Relaxed surfaces of Hf3TaN4 (Pm-3m)

Miller indices refer to the conventional cell with roughly a = 4.5 Å. A slab's termination, or an adsorbate's site, needn't be the most stable one. Unless it was free, the lattice is the bulk crystal's, which may come from another functional.

A (100) slab (9 Hf, 12 N and 3 Ta atoms), relaxed in r2SCAN with the first 8 atoms held:
24
Lattice="4.4917 0 0 0 4.4917 0 0 0 26.2293" pbc="T T F"
N 0 0 11.992
Hf 2.246 0 11.992
Hf 0 2.246 11.992
N 2.246 2.246 11.992
Ta 0 0 14.238
N 2.246 0 14.238
N 0 2.246 14.238
Hf 2.246 2.246 14.238
N 0 0 7.347
N 2.246 2.246 7.416
Hf 2.246 0 7.604
Hf 0 2.246 7.604
Ta 0 0 9.662
N 2.246 0 9.75
N 0 2.246 9.75
Hf 2.246 2.246 9.758
N 0 0 16.441
Hf 2.246 0 16.514
Hf 0 2.246 16.514
N 2.246 2.246 16.495
Ta 0 0 18.546
Hf 2.246 2.246 18.663
N 2.246 0 18.855
N 0 2.246 18.855

A (310) slab (24 Hf, 32 N and 8 Ta atoms), relaxed in r2SCAN with the first 24 atoms held:
64
Lattice="4.4917 0 0 0 14.204 0 0 0 25.653" pbc="T T F"
N 0 3.551 11.051
Hf 2.246 3.551 11.051
N 0 10.653 11.051
Hf 2.246 10.653 11.051
Ta 0 1.42 11.761
N 2.246 1.42 11.761
Hf 0 8.522 11.761
N 2.246 8.522 11.761
N 0 6.392 12.471
Hf 2.246 6.392 12.471
N 0 13.494 12.471
Hf 2.246 13.494 12.471
Hf 0 4.261 13.182
N 2.246 4.261 13.182
Ta 0 11.363 13.182
N 2.246 11.363 13.182
N 0 2.131 13.892
Hf 2.246 2.131 13.892
N 0 9.233 13.892
Hf 2.246 9.233 13.892
Hf 0 0 14.602
N 2.246 0 14.602
Ta 0 7.102 14.602
N 2.246 7.102 14.602
N 2.246 7.012 7.551
N 2.246 14.074 7.59
Hf 0 7.015 7.669
Ta 0 13.99 7.803
N 0 4.939 8.032
N 0 11.93 7.974
Hf 2.246 5.004 8.32
Hf 2.246 12.044 8.28
N 2.246 2.888 8.925
N 2.246 9.959 8.916
Hf 0 2.981 8.98
Ta 0 10.122 8.989
Hf 2.246 0.806 9.529
Hf 2.246 7.909 9.532
N 0 0.791 9.606
N 0 7.877 9.601
Ta 0 5.7 10.289
N 2.246 5.718 10.343
Hf 0 12.792 10.33
N 2.246 12.802 10.351
Hf 2.246 4.961 15.248
N 0 11.991 15.244
N 0 4.877 15.308
Hf 2.246 12.054 15.271
N 2.246 2.842 16.027
Hf 0 9.781 16.117
N 2.246 9.925 16.092
Ta 0 2.619 16.19
Hf 2.246 0.615 16.704
Hf 2.246 7.7 16.66
N 0 0.665 16.816
N 0 7.78 16.839
Ta 0 12.771 17.17
Hf 0 5.652 17.271
N 2.246 5.617 17.456
N 2.246 12.77 17.493
Hf 2.246 3.584 18.001
Hf 2.246 10.805 18.039
N 0 3.627 18.105
N 0 10.858 18.108
